Relaxed point defects in Ga2SSe (Pnma)

Each is one defect in a periodic cell, named by the atoms that it adds and removes. Nearby atoms may have rearranged, and its site needn't be the most stable one. Unless it was free, the lattice is the bulk crystal's, which may come from another functional.

One interstitial Se atom (Ga32S16Se17, charge +2), loosely relaxed in r2SCAN+rVV10:
65
Lattice="0 7.3321 -6.3454 0 -7.3321 -6.3454 -15.9543 0 0" pbc="T T T"
Se -9.133 1.262 -10.305
Ga -5.214 -2.823 -10.1
S -14.364 0.886 -10.143
Ga -5.206 1.057 -10.09
Ga -2.779 -2.739 -10
Se -10.002 -2.575 -9.993
Ga -2.777 0.964 -9.987
Se -11.663 -0.848 -9.687
Ga -13.947 -1.165 -9.113
Ga -13.145 2.621 -9.092
Ga -10.693 2.716 -9.066
Se -6.309 -0.881 -8.946
S -1.799 -0.893 -8.946
Ga -8.792 -0.652 -8.888
Se -6.424 2.802 -8.928
S -1.767 2.786 -8.938
S -9.734 -4.592 -6.966
Se -14.404 2.644 -7.007
Se -14.467 -4.634 -6.896
Ga -2.811 -4.548 -6.858
S -9.696 2.756 -6.942
Se -14.41 6.381 -6.946
S -9.748 6.396 -6.921
Ga -2.811 6.439 -6.871
Ga -5.242 -4.525 -6.83
Se -14.563 -1.005 -6.832
Ga -2.785 -0.886 -6.83
Ga -5.229 2.783 -6.794
Ga -2.8 2.778 -6.848
Ga -5.241 6.436 -6.827
S -9.405 -0.872 -6.707
Ga -5.217 -0.884 -6.675
Ga -10.869 4.561 -6.056
Ga -10.725 -2.73 -5.974
Ga -13.174 -2.802 -5.917
Ga -13.193 0.83 -5.924
Ga -10.745 0.919 -5.947
Ga -13.308 4.5 -5.874
Ga -13.207 -6.465 -5.846
Ga -10.756 -6.446 -5.838
S -6.261 -6.378 -5.803
Se -1.618 -6.392 -5.788
S -6.297 -2.724 -5.756
Se -1.611 -2.729 -5.767
S -6.293 0.961 -5.759
Se -1.607 0.952 -5.764
S -6.317 4.614 -5.781
Se -1.601 4.617 -5.793
S -14.56 4.295 -3.89
S -14.127 -2.852 -3.784
Se -9.596 -2.684 -3.783
S -14.27 0.781 -3.833
Se -9.61 1.041 -3.756
Ga -5.238 -2.687 -3.664
Ga -5.259 0.949 -3.655
Ga -2.802 -2.71 -3.625
Ga -2.816 0.945 -3.628
Ga -13.193 -0.977 -2.737
Ga -10.774 -0.861 -2.694
Ga -13.394 2.626 -2.726
Se -6.48 -0.878 -2.598
S -1.761 -0.879 -2.605
Ga -10.968 2.64 -2.553
Se -6.488 2.8 -2.609
S -1.77 2.774 -2.599

One interstitial Se atom (Ga32S16Se17, charge +4), loosely relaxed in r2SCAN+rVV10:
65
Lattice="0 7.3321 -6.3454 0 -7.3321 -6.3454 -15.9543 0 0" pbc="T T T"
Se -9.502 -2.753 -10.12
S -14.11 -2.744 -10.093
S -14.265 0.909 -10.096
Se -9.682 0.963 -10.119
Ga -2.801 -2.764 -9.954
Ga -5.242 -2.75 -9.964
Ga -5.065 0.818 -10.011
Ga -2.653 0.882 -9.993
Ga -13.212 -0.867 -9.063
Se -6.466 -0.874 -8.964
Se -6.249 2.746 -9.019
Ga -13.312 2.751 -9.021
S -1.706 2.753 -8.963
Ga -10.721 -1.038 -8.937
S -1.706 -0.961 -8.94
Ga -10.892 2.758 -8.904
Se -14.43 -4.582 -6.951
S -9.643 2.745 -6.953
S -9.781 -4.591 -6.884
Ga -5.072 -4.573 -6.889
Ga -2.648 -4.58 -6.891
S -9.662 -0.959 -6.897
Ga -2.773 -0.963 -6.876
Se -14.391 -0.877 -6.933
Ga -5.249 -0.854 -6.855
Se -14.447 2.746 -6.867
Ga -2.773 2.749 -6.936
Ga -5.253 6.345 -6.856
Se -14.404 6.368 -6.933
S -9.665 6.449 -6.9
Ga -2.772 6.469 -6.873
Ga -5.267 2.747 -6.683
Ga -10.878 -6.46 -5.945
Ga -13.295 -6.427 -5.86
Ga -13.282 -2.747 -5.854
Ga -10.864 -2.718 -5.928
Ga -13.152 0.937 -5.87
Ga -10.714 0.923 -5.924
Ga -13.154 4.559 -5.875
Ga -10.715 4.569 -5.926
Se -1.515 -6.433 -5.795
S -6.166 -2.797 -5.759
Se -1.512 -2.727 -5.796
Se -1.684 0.919 -5.799
Se -1.691 4.584 -5.798
S -6.153 -6.363 -5.75
S -6.281 0.91 -5.736
S -6.282 4.586 -5.735
Se -7.953 -4.627 -4.749
Se -9.654 -2.804 -3.769
S -14.269 -2.745 -3.752
Se -9.501 0.905 -3.774
Ga -5.077 -2.657 -3.682
Ga -2.663 -2.716 -3.655
S -14.117 0.907 -3.748
Ga -5.242 0.922 -3.62
Ga -2.801 0.937 -3.614
Ga -13.214 -0.968 -2.715
Ga -13.168 2.745 -2.678
Ga -10.698 2.741 -2.735
S -1.686 2.751 -2.654
Se -6.462 -0.956 -2.619
S -1.72 -0.872 -2.596
Ga -10.728 -0.815 -2.599
Se -6.459 2.751 -2.552

One interstitial Se atom (Ga32S16Se17, charge -2), loosely relaxed in r2SCAN+rVV10:
65
Lattice="0 7.3321 -6.3454 0 -7.3321 -6.3454 -15.9543 0 0" pbc="T T T"
Se -9.393 -2.711 -10.208
Ga -5.185 -2.766 -9.972
S -14.381 -2.674 -10.036
Ga -5.196 0.894 -9.957
Ga -2.746 -2.76 -9.934
S -14.156 0.901 -9.938
Se -9.553 0.853 -9.939
Ga -2.761 0.897 -9.911
Ga -10.711 -1.078 -9.009
Ga -13.113 2.763 -8.96
Ga -10.688 2.772 -8.978
Ga -13.151 -0.979 -8.934
Se -6.4 -0.941 -8.896
S -1.71 -0.934 -8.885
Se -6.413 2.728 -8.896
S -1.703 2.736 -8.899
S -11.769 -4.562 -8.135
S -9.621 6.621 -6.958
S -9.654 -1.055 -6.944
S -9.686 2.767 -6.91
Ga -5.202 -4.598 -6.75
Ga -2.765 -4.601 -6.781
Se -14.289 -0.937 -6.774
Ga -5.184 -0.924 -6.767
Ga -2.758 -0.917 -6.799
Ga -5.182 2.733 -6.775
Ga -2.745 2.728 -6.808
Se -14.284 2.76 -6.81
Se -14.263 6.428 -6.759
Ga -5.184 6.388 -6.763
Ga -2.756 6.389 -6.802
Se -14.683 -4.579 -6.505
Se -9.114 -4.556 -6.525
Ga -10.59 4.769 -5.965
Ga -10.626 0.803 -5.945
Ga -10.634 -6.248 -5.825
Ga -10.632 -2.866 -5.816
S -6.201 -6.451 -5.714
Se -1.574 -6.447 -5.708
Ga -13.109 -6.346 -5.718
Ga -13.109 -2.811 -5.715
Se -1.582 -2.751 -5.708
S -6.199 -2.745 -5.711
S -6.211 0.906 -5.731
Se -1.537 0.903 -5.724
Ga -13.043 0.997 -5.659
S -6.211 4.557 -5.725
Se -1.544 4.561 -5.732
Ga -12.985 4.453 -5.608
Ga -11.175 2.788 -3.959
Se -9.409 0.929 -3.86
S -14.379 0.858 -3.696
Ga -5.199 -2.765 -3.607
Ga -2.765 -2.76 -3.564
S -14.159 -2.712 -3.591
Se -9.551 -2.639 -3.591
Ga -5.184 0.906 -3.632
Ga -2.745 0.886 -3.585
Ga -10.715 -0.711 -2.66
Se -6.394 -0.92 -2.552
Ga -13.153 -0.834 -2.579
Se -6.387 2.735 -2.554
S -1.701 -0.937 -2.539
S -1.729 2.73 -2.539
Ga -13.852 2.757 -2.456

One interstitial Se atom (Ga32S16Se17, charge -4), relaxed in r2SCAN+rVV10:
65
Lattice="0 7.3321 -6.3454 0 -7.3321 -6.3454 -15.9543 0 0" pbc="T T T"
S -6.377 0.699 -11.954
Se -9.42 -2.748 -10.181
S -14.385 -2.669 -10.04
Ga -2.664 -2.731 -9.991
Ga -5.169 0.833 -9.966
Ga -2.731 0.919 -10.041
Ga -5.081 -2.846 -9.885
Se -9.558 0.824 -9.917
S -14.148 0.898 -9.924
Ga -10.727 -1.104 -8.994
Ga -10.689 2.745 -8.963
Ga -13.156 -0.985 -8.917
S -1.684 -0.875 -8.921
Se -6.359 2.688 -8.871
S -1.735 2.743 -8.919
Ga -13.105 2.751 -8.948
Se -6.313 -1.007 -8.844
S -11.82 -4.582 -8.134
Ga -3.215 -3.645 -7.347
S -9.642 -1.098 -6.941
S -9.703 2.747 -6.888
S -9.666 6.566 -6.932
Se -14.256 -0.923 -6.752
Ga -2.696 -0.917 -6.813
Ga -2.723 2.75 -6.815
Se -14.281 2.756 -6.804
Se -14.278 6.459 -6.77
Ga -2.754 6.518 -6.757
Ga -5.096 -1.042 -6.727
Ga -5.152 2.683 -6.73
Ga -5.18 6.345 -6.691
Ga -5.195 -4.825 -6.634
Se -14.698 -4.572 -6.471
Se -9.147 -4.596 -6.534
Ga -10.608 0.753 -5.936
Ga -10.634 4.715 -5.92
Se -1.587 -6.359 -5.755
Ga -10.639 -6.283 -5.798
Ga -10.634 -2.899 -5.801
Se -1.512 4.614 -5.835
Ga -13.109 -6.327 -5.71
Ga -13.104 -2.82 -5.715
S -6.217 -2.782 -5.667
Se -1.522 -2.73 -5.661
S -6.2 0.867 -5.717
Se -1.486 0.959 -5.748
S -6.193 4.488 -5.706
Ga -12.997 1.053 -5.604
Ga -13.045 4.518 -5.647
Ga -11.198 2.735 -3.943
Se -9.412 0.903 -3.837
S -14.384 0.841 -3.691
Ga -5.183 -2.789 -3.608
S -14.142 -2.722 -3.579
Se -9.547 -2.674 -3.577
Ga -2.758 -2.74 -3.597
Ga -5.153 0.904 -3.639
Ga -2.71 0.959 -3.614
Ga -10.716 -0.745 -2.655
Ga -13.146 -0.839 -2.579
Se -6.387 2.684 -2.554
S -1.632 2.754 -2.621
Se -6.341 -0.935 -2.524
S -1.766 -0.893 -2.539
Ga -13.914 2.751 -2.441

One interstitial Se atom (Ga32S16Se17, charge +1, atomic moments summing to 0.7 μB), relaxed in r2SCAN+rVV10:
65
Lattice="0 7.3321 -6.3454 0 -7.3321 -6.3454 -15.9543 0 0" pbc="T T T"
S -14.652 1.097 -10.186
Se -9.208 1.145 -10.225
Ga -5.171 -2.759 -10.045
Ga -2.738 -2.75 -10.005
Ga -5.173 0.94 -10.047
Ga -2.739 0.935 -10.003
Se -11.931 -0.897 -9.751
Ga -14.175 -0.913 -9.116
Ga -10.791 2.638 -9.06
Ga -13.256 2.655 -9.105
Ga -9.691 -0.913 -9.04
Se -6.347 -0.91 -8.953
S -1.72 -0.908 -8.956
Se -6.371 2.76 -8.951
S -1.729 2.766 -8.955
S -9.799 -4.555 -6.954
S -9.802 2.732 -6.955
Se -14.402 -4.557 -6.949
Ga -2.764 -4.575 -6.866
Se -14.4 2.733 -6.949
Ga -2.764 2.754 -6.868
Se -14.367 6.422 -6.882
S -9.851 6.421 -6.86
Ga -2.771 6.422 -6.893
Ga -5.188 -4.57 -6.814
Se -14.638 -0.912 -6.782
S -9.472 -0.912 -6.78
Ga -5.18 -0.909 -6.79
Ga -2.744 -0.91 -6.845
Ga -5.188 2.749 -6.813
Ga -5.194 6.421 -6.844
Ga -13.216 -2.709 -5.906
Ga -10.767 -2.702 -5.944
Ga -13.215 0.883 -5.906
Ga -10.767 0.877 -5.944
Ga -10.8 -6.382 -5.788
S -6.203 -6.412 -5.792
Se -1.574 -6.418 -5.812
Se -1.564 -2.757 -5.774
S -6.223 -2.743 -5.777
S -6.228 0.923 -5.778
Se -1.566 0.937 -5.774
Ga -10.805 4.56 -5.787
S -6.203 4.591 -5.788
Se -1.572 4.598 -5.815
Ga -13.254 -6.379 -5.747
Ga -13.256 4.557 -5.748
Se -9.215 4.361 -3.88
S -14.185 -2.751 -3.77
S -14.183 0.924 -3.769
S -14.649 4.411 -3.841
Se -9.671 -2.753 -3.742
Ga -5.2 -2.723 -3.68
Se -9.671 0.927 -3.742
Ga -5.201 0.909 -3.682
Ga -2.765 -2.734 -3.639
Ga -2.767 0.913 -3.638
Ga -13.257 2.851 -2.758
Ga -13.229 -0.915 -2.699
Ga -10.793 2.866 -2.713
Ga -10.804 -0.913 -2.634
Se -6.432 -0.906 -2.612
S -1.705 -0.91 -2.62
S -1.733 2.748 -2.61
Se -6.374 2.754 -2.605

One interstitial Se atom (Ga32S16Se17, charge +3, atomic moments summing to 0.7 μB), loosely relaxed in r2SCAN+rVV10:
65
Lattice="0 7.3321 -6.3454 0 -7.3321 -6.3454 -15.9543 0 0" pbc="T T T"
Se -9.694 0.972 -10.372
S -14.21 -2.718 -10.306
S -14.264 0.918 -10.297
Ga -2.765 -2.752 -9.765
Ga -5.2 -2.741 -9.765
Ga -2.658 0.896 -9.777
Ga -5.071 0.874 -9.731
Ga -13.233 -0.881 -9.268
Ga -10.76 -1.045 -9.171
Ga -13.305 2.749 -9.222
Ga -10.894 2.756 -9.125
Se -6.417 -4.582 -8.705
Se -6.434 -0.893 -8.742
S -1.699 -0.948 -8.734
Se -6.214 2.75 -8.671
S -1.688 2.752 -8.746
Se -14.458 -4.583 -7.157
S -9.855 -4.587 -7.23
Se -14.409 -0.889 -7.131
S -9.71 -0.95 -7.126
Se -14.443 2.748 -7.072
S -9.695 2.746 -7.147
Se -14.419 6.38 -7.133
Ga -5.054 -4.572 -6.679
Ga -2.64 -4.581 -6.684
Ga -2.753 -0.959 -6.662
Ga -2.692 2.75 -6.666
Ga -2.753 6.461 -6.66
Ga -5.212 -0.86 -6.632
Ga -5.216 6.351 -6.636
Ga -5.151 2.748 -6.485
Ga -10.89 -6.415 -6.213
Ga -10.875 -2.76 -6.191
Ga -13.298 -6.415 -6.069
Ga -13.286 -2.758 -6.065
Ga -13.186 0.923 -6.053
Ga -10.755 0.91 -6.116
Ga -13.187 4.574 -6.055
Ga -10.755 4.585 -6.117
Se -1.51 -6.425 -5.584
Se -1.509 -2.738 -5.583
Se -1.602 0.891 -5.58
Se -1.605 4.61 -5.579
S -6.116 -6.347 -5.504
S -6.128 -2.812 -5.514
S -6.217 0.919 -5.526
S -6.218 4.578 -5.525
Se -7.948 -4.635 -4.789
S -14.266 -2.755 -3.953
Se -9.668 -2.814 -4.016
S -14.214 0.881 -3.961
Se -9.528 0.919 -3.986
Se -9.524 4.57 -3.988
Ga -5.08 -2.708 -3.404
Ga -2.666 -2.73 -3.435
Ga -5.2 0.911 -3.422
Ga -2.766 0.921 -3.423
Ga -10.823 2.746 -2.991
Ga -13.234 -0.956 -2.921
Ga -13.248 2.746 -2.942
Ga -10.762 -0.812 -2.836
Se -6.433 -0.939 -2.398
S -1.708 -0.885 -2.389
S -1.686 2.75 -2.449
S -9.711 -0.891 -0.785

One interstitial Se atom (Ga32S16Se17, charge -1, atomic moments summing to 0.6 μB), relaxed in r2SCAN+rVV10:
65
Lattice="0 7.3321 -6.3454 0 -7.3321 -6.3454 -15.9543 0 0" pbc="T T T"
Se -9.303 -2.611 -10.173
S -14.408 -2.66 -10.081
Ga -5.169 -2.755 -9.973
S -14.168 0.913 -9.956
Ga -5.19 0.911 -9.963
Ga -2.733 -2.747 -9.94
Se -9.541 0.87 -9.938
Ga -2.757 0.907 -9.913
Ga -13.164 -0.979 -8.984
Ga -10.73 -1.026 -8.984
Ga -13.122 2.755 -8.959
Ga -10.698 2.755 -8.957
Se -6.382 -0.928 -8.893
S -1.701 -0.922 -8.888
Se -6.407 2.741 -8.899
S -1.696 2.742 -8.902
S -11.862 -4.575 -8.164
S -9.741 -0.996 -6.893
S -9.68 2.756 -6.877
S -9.74 6.509 -6.894
Ga -2.758 -4.589 -6.784
Se -14.275 -0.963 -6.807
Ga -5.174 -0.921 -6.762
Ga -2.751 -0.911 -6.804
Ga -5.173 2.742 -6.781
Ga -2.739 2.74 -6.815
Se -14.31 2.758 -6.812
Ga -5.174 6.403 -6.763
Ga -2.75 6.394 -6.803
Se -14.277 6.476 -6.807
Ga -5.194 -4.591 -6.747
Se -14.703 -4.577 -6.554
Se -9.159 -4.576 -6.597
Ga -10.678 0.875 -5.859
Ga -10.678 4.637 -5.861
Ga -10.634 -6.269 -5.807
Ga -10.635 -2.883 -5.806
S -6.202 -6.441 -5.716
Se -1.574 -6.439 -5.712
Ga -13.107 -6.305 -5.728
Ga -13.108 -2.848 -5.728
S -6.2 -2.741 -5.713
Se -1.574 -2.74 -5.711
Ga -13.12 0.932 -5.711
S -6.195 0.915 -5.73
Se -1.535 0.914 -5.735
Ga -13.119 4.583 -5.711
S -6.194 4.568 -5.727
Se -1.534 4.568 -5.736
Se -9.304 0.794 -3.827
S -14.41 0.84 -3.736
Ga -10.697 2.758 -3.659
Ga -5.189 -2.759 -3.614
Ga -2.757 -2.756 -3.567
S -14.167 -2.732 -3.609
Se -9.544 -2.689 -3.592
Ga -5.169 0.904 -3.63
Ga -2.732 0.895 -3.593
Ga -13.164 -0.839 -2.638
Ga -10.73 -0.791 -2.638
Se -6.364 2.74 -2.558
Se -6.383 -0.919 -2.548
S -1.699 -0.929 -2.542
S -1.72 2.741 -2.544
Ga -13.932 2.755 -2.534

One interstitial S atom (Ga32S17Se16, charge +2), loosely relaxed in r2SCAN+rVV10:
65
Lattice="0 7.3321 -6.3454 0 -7.3321 -6.3454 -15.9543 0 0" pbc="T T T"
Se -9.505 -2.746 -10.064
Ga -5.197 -2.722 -10.087
S -14.225 -2.764 -10.048
Ga -2.779 -2.716 -10.028
Ga -5.214 0.908 -10.039
Ga -2.783 0.911 -9.98
S -14.421 0.913 -9.906
Se -9.355 0.923 -9.885
Ga -13.181 -0.927 -9.107
Ga -10.752 -0.929 -9.077
Se -6.417 -0.929 -8.971
S -1.726 -0.916 -8.962
Ga -13.193 2.689 -8.955
Se -6.388 2.75 -8.956
S -1.75 2.75 -8.961
Ga -10.754 2.692 -8.908
Se -14.954 -4.567 -7.154
S -9.095 -4.557 -7.11
Ga -2.804 -4.579 -6.876
Se -14.248 -0.906 -6.878
S -9.839 -0.907 -6.893
Ga -2.781 -0.901 -6.883
Ga -2.768 2.749 -6.857
Se -14.321 6.409 -6.878
Ga -2.784 6.398 -6.887
S -9.805 6.469 -6.865
Ga -5.228 -4.581 -6.829
Ga -5.218 -0.907 -6.838
Ga -5.205 2.75 -6.808
Se -14.431 2.753 -6.837
S -9.654 2.768 -6.844
Ga -5.221 6.405 -6.841
S -6.253 -6.422 -5.792
Se -1.616 -6.422 -5.791
Ga -13.871 -6.199 -5.755
Ga -10.059 -6.189 -5.804
Ga -13.846 -2.971 -5.788
Ga -9.945 -2.895 -5.84
S -6.259 -2.74 -5.789
Se -1.609 -2.742 -5.786
S -6.275 0.913 -5.812
Se -1.554 0.91 -5.804
Ga -10.744 0.997 -5.782
Ga -13.17 4.544 -5.768
Ga -10.751 4.558 -5.81
S -6.272 4.586 -5.808
Se -1.557 4.588 -5.803
Ga -13.16 0.987 -5.747
S -11.975 -4.808 -5.611
Ga -5.215 -2.742 -3.693
S -14.234 0.937 -3.697
Se -9.487 0.927 -3.704
Ga -5.2 0.878 -3.745
Ga -2.781 0.873 -3.685
S -14.276 -2.783 -3.589
Ga -2.784 -2.745 -3.637
Se -9.472 -2.766 -3.54
Ga -13.174 -0.868 -2.711
Ga -10.759 -0.845 -2.665
Se -6.333 2.744 -2.671
Se -6.427 -0.91 -2.628
S -1.722 -0.923 -2.618
S -1.824 2.744 -2.65
Ga -13.195 2.753 -2.599
Ga -10.684 2.76 -2.583

One interstitial S atom (Ga32S17Se16, charge -2), loosely relaxed in r2SCAN+rVV10:
65
Lattice="0 7.3321 -6.3454 0 -7.3321 -6.3454 -15.9543 0 0" pbc="T T T"
Ga -2.683 0.962 -10.158
Ga -2.761 -2.758 -10.101
S -14.207 -2.716 -10.051
Ga -5.192 -2.705 -10.085
Ga -5.15 0.997 -10.138
Se -9.526 -2.719 -10.032
S -14.19 0.936 -10.038
Se -9.558 0.938 -10.026
Ga -13.169 -0.895 -9.001
S -1.811 -0.908 -9.005
Se -6.324 -0.847 -8.969
Ga -13.179 2.778 -9.009
Ga -10.752 2.777 -8.96
Ga -10.744 -0.9 -8.95
S -1.715 2.738 -8.931
Se -6.306 2.811 -8.904
Ga -3.199 5.365 -7.524
Se -14.368 -4.55 -6.894
S -9.716 -4.549 -6.879
Se -14.384 -0.884 -6.875
S -9.69 -0.89 -6.868
Ga -2.761 -0.901 -6.886
Se -14.379 2.773 -6.874
S -9.703 2.779 -6.872
Se -14.375 6.439 -6.883
S -9.72 6.445 -6.872
Ga -2.712 -4.716 -6.771
Ga -5.188 -0.868 -6.771
Ga -5.138 2.845 -6.767
Ga -2.705 2.777 -6.814
Ga -5.188 -4.539 -6.682
Ga -5.987 6.601 -6.706
S -3.901 7.164 -6.405
Se -1.477 -2.729 -5.965
Ga -13.186 -6.387 -5.802
Ga -10.75 -6.376 -5.83
Ga -13.179 -2.72 -5.809
Ga -10.746 -2.716 -5.839
Ga -13.173 0.943 -5.801
Ga -10.738 0.942 -5.841
Se -1.531 0.877 -5.784
S -6.246 0.954 -5.751
Ga -13.178 4.61 -5.801
Ga -10.74 4.603 -5.822
Se -1.427 4.558 -5.75
Se -1.194 -6.197 -5.66
S -6.231 -2.653 -5.723
S -6.46 4.532 -5.715
S -6.677 -6.1 -5.618
Ga -2.598 -2.759 -3.796
S -14.209 -2.726 -3.712
Se -9.54 -2.736 -3.701
S -14.198 0.947 -3.705
Ga -5.175 0.89 -3.667
Se -9.534 0.95 -3.705
Ga -2.726 0.794 -3.627
Ga -5.034 -2.684 -3.546
S -1.565 -0.973 -2.706
Ga -13.174 -0.894 -2.673
Se -6.563 -0.903 -2.702
Ga -13.166 2.787 -2.676
Ga -10.738 -0.892 -2.639
S -1.847 2.707 -2.613
Ga -10.741 2.779 -2.63
Se -6.297 2.769 -2.565

One interstitial S atom (Ga32S17Se16, charge -4), loosely relaxed in r2SCAN+rVV10:
65
Lattice="0 7.3321 -6.3454 0 -7.3321 -6.3454 -15.9543 0 0" pbc="T T T"
S -6.395 0.716 -11.955
Se -9.395 -2.751 -10.201
S -14.374 -2.678 -10.047
Ga -2.676 -2.724 -9.997
Ga -5.177 0.846 -9.972
Ga -2.736 0.926 -10.044
Ga -5.096 -2.841 -9.877
Se -9.555 0.817 -9.915
S -14.14 0.887 -9.921
Ga -10.711 -1.127 -8.998
Ga -10.683 2.741 -8.961
Ga -13.141 -0.999 -8.921
S -1.698 -0.87 -8.919
Ga -13.101 2.746 -8.949
Se -6.364 2.7 -8.872
S -1.739 2.748 -8.918
Se -6.321 -0.994 -8.844
S -11.791 -4.573 -8.141
Ga -3.235 -3.634 -7.352
S -9.626 -1.147 -6.945
S -9.691 2.74 -6.891
S -9.657 6.594 -6.937
Ga -2.712 -0.915 -6.812
Se -14.273 2.741 -6.805
Ga -2.731 2.757 -6.816
Se -14.261 6.447 -6.77
Ga -2.759 6.522 -6.753
Ga -5.117 -1.034 -6.72
Se -14.23 -0.925 -6.75
Ga -5.161 2.687 -6.728
Ga -5.189 6.365 -6.691
Ga -5.217 -4.807 -6.633
Se -14.689 -4.583 -6.48
S -9.249 -4.606 -6.447
Ga -10.577 0.724 -5.951
Ga -10.614 4.725 -5.934
Ga -10.631 -6.252 -5.796
Ga -10.623 -2.945 -5.794
Se -1.512 4.616 -5.835
Se -1.58 -6.365 -5.749
Ga -13.102 -6.334 -5.708
Ga -13.093 -2.835 -5.717
S -6.245 -2.774 -5.664
Se -1.534 -2.732 -5.668
S -6.221 0.875 -5.714
Se -1.499 0.963 -5.749
S -6.193 4.499 -5.709
Ga -12.967 1.057 -5.6
Ga -13.028 4.498 -5.65
Ga -11.165 2.728 -3.95
Se -9.39 0.892 -3.85
S -14.358 0.846 -3.683
Ga -5.192 -2.779 -3.612
S -14.137 -2.727 -3.583
Se -9.536 -2.681 -3.578
Ga -2.765 -2.739 -3.6
Ga -5.176 0.916 -3.635
Ga -2.726 0.965 -3.614
Ga -10.702 -0.743 -2.659
Ga -13.133 -0.85 -2.581
S -1.652 2.761 -2.618
Se -6.354 -0.927 -2.524
S -1.779 -0.889 -2.539
Se -6.416 2.693 -2.546
Ga -13.89 2.755 -2.439

One interstitial S atom (Ga32S17Se16, charge +1, atomic moments summing to 0.6 μB), relaxed in r2SCAN+rVV10:
65
Lattice="0 7.3321 -6.3454 0 -7.3321 -6.3454 -15.9543 0 0" pbc="T T T"
Se -9.521 -2.743 -10.055
Ga -5.196 -2.714 -10.09
S -14.203 -2.757 -10.04
Ga -2.781 -2.711 -10.033
Ga -5.211 0.904 -10.033
Ga -2.784 0.911 -9.979
S -14.368 0.932 -9.908
Se -9.416 0.927 -9.887
Ga -13.179 -0.92 -9.059
Ga -10.752 -0.934 -9.015
Se -6.421 -0.929 -8.968
S -1.721 -0.916 -8.967
Ga -13.193 2.749 -8.972
Se -6.388 2.747 -8.958
S -1.752 2.75 -8.958
Ga -10.746 2.75 -8.92
Se -14.979 -4.582 -7.179
S -9.049 -4.584 -7.125
Ga -2.801 -4.585 -6.875
Se -14.308 -0.906 -6.872
S -9.801 -0.941 -6.871
Ga -2.78 -0.901 -6.888
Ga -2.766 2.749 -6.854
Se -14.306 6.407 -6.871
S -9.804 6.442 -6.87
Ga -2.78 6.4 -6.887
Ga -5.222 -4.581 -6.834
Ga -5.213 -0.909 -6.839
Ga -5.203 2.749 -6.813
Se -14.408 2.751 -6.832
S -9.664 2.75 -6.838
Ga -5.214 6.407 -6.837
S -6.24 -6.421 -5.789
Se -1.614 -6.426 -5.786
Ga -13.816 -6.169 -5.78
Ga -10.111 -6.176 -5.839
Ga -13.818 -2.993 -5.782
Ga -10.111 -2.988 -5.841
S -6.241 -2.743 -5.788
Se -1.618 -2.742 -5.785
Ga -10.744 0.948 -5.811
S -6.269 0.912 -5.813
Se -1.552 0.908 -5.804
Ga -13.16 0.952 -5.766
Ga -13.16 4.548 -5.763
Ga -10.745 4.551 -5.81
S -6.269 4.584 -5.812
Se -1.553 4.591 -5.804
S -11.969 -4.585 -5.648
Ga -5.211 -2.741 -3.688
S -14.202 0.926 -3.698
Se -9.521 0.91 -3.71
Ga -5.196 0.882 -3.746
Ga -2.782 0.874 -3.688
S -14.366 -2.765 -3.563
Ga -2.784 -2.743 -3.632
Se -9.416 -2.759 -3.543
Ga -13.179 -0.911 -2.715
Ga -10.753 -0.899 -2.671
S -1.833 2.747 -2.654
Se -6.327 2.75 -2.678
Se -6.417 -0.906 -2.624
S -1.719 -0.918 -2.619
Ga -10.666 2.75 -2.555
Ga -13.188 2.75 -2.582

One interstitial S atom (Ga32S17Se16, charge -1, atomic moments summing to 0.6 μB), relaxed in r2SCAN+rVV10:
65
Lattice="0 7.3321 -6.3454 0 -7.3321 -6.3454 -15.9543 0 0" pbc="T T T"
S -14.2 -2.72 -10.053
Ga -5.204 -2.702 -10.084
Ga -2.696 0.945 -10.141
Ga -5.17 0.981 -10.129
Se -9.533 -2.722 -10.038
Ga -2.769 -2.744 -10.047
S -14.197 0.933 -10.044
Se -9.56 0.933 -10.03
Ga -13.174 -0.893 -9.001
Ga -10.748 -0.902 -8.954
Se -6.351 -0.857 -8.971
S -1.793 -0.909 -8.98
Ga -13.178 2.771 -9.017
Ga -10.753 2.772 -8.968
S -1.728 2.748 -8.928
Se -6.323 2.811 -8.92
Ga -2.7 5.595 -7.341
Se -14.373 -4.551 -6.895
S -9.716 -4.551 -6.884
Se -14.398 -0.89 -6.878
S -9.694 -0.893 -6.872
Ga -2.774 -0.908 -6.876
Se -14.372 2.766 -6.88
S -9.706 2.772 -6.88
Se -14.366 6.435 -6.885
S -9.722 6.444 -6.876
Ga -5.189 -0.868 -6.802
Ga -5.169 2.842 -6.774
Ga -2.724 2.814 -6.83
Ga -6.031 6.549 -6.755
Ga -2.719 -4.716 -6.746
Ga -5.194 -4.577 -6.705
Se -1.552 -2.727 -5.871
Ga -13.186 -6.386 -5.803
Ga -10.751 -6.375 -5.833
Ga -13.184 -2.72 -5.813
Ga -10.751 -2.72 -5.846
S -6.238 -2.67 -5.756
Ga -13.178 0.931 -5.806
Ga -10.744 0.938 -5.847
Se -1.589 0.907 -5.787
S -6.206 0.965 -5.758
Ga -13.172 4.603 -5.804
Ga -10.738 4.597 -5.831
Se -1.222 -6.228 -5.653
S -6.464 4.524 -5.718
Se -1.328 4.503 -5.663
S -6.661 -6.147 -5.64
S -14.208 -2.732 -3.714
Se -9.547 -2.74 -3.709
Ga -5.137 -2.682 -3.658
Ga -2.673 -2.747 -3.699
S -14.204 0.941 -3.711
Se -9.544 0.949 -3.709
Ga -2.74 0.83 -3.609
Ga -5.183 0.883 -3.642
S -1.463 -0.941 -2.772
Ga -13.174 -0.898 -2.679
Se -6.601 -0.91 -2.741
Ga -13.17 2.778 -2.677
Ga -10.74 -0.896 -2.643
S -1.844 2.723 -2.586
Ga -10.746 2.779 -2.632
Se -6.308 2.77 -2.572
S -3.946 -0.166 -0.162
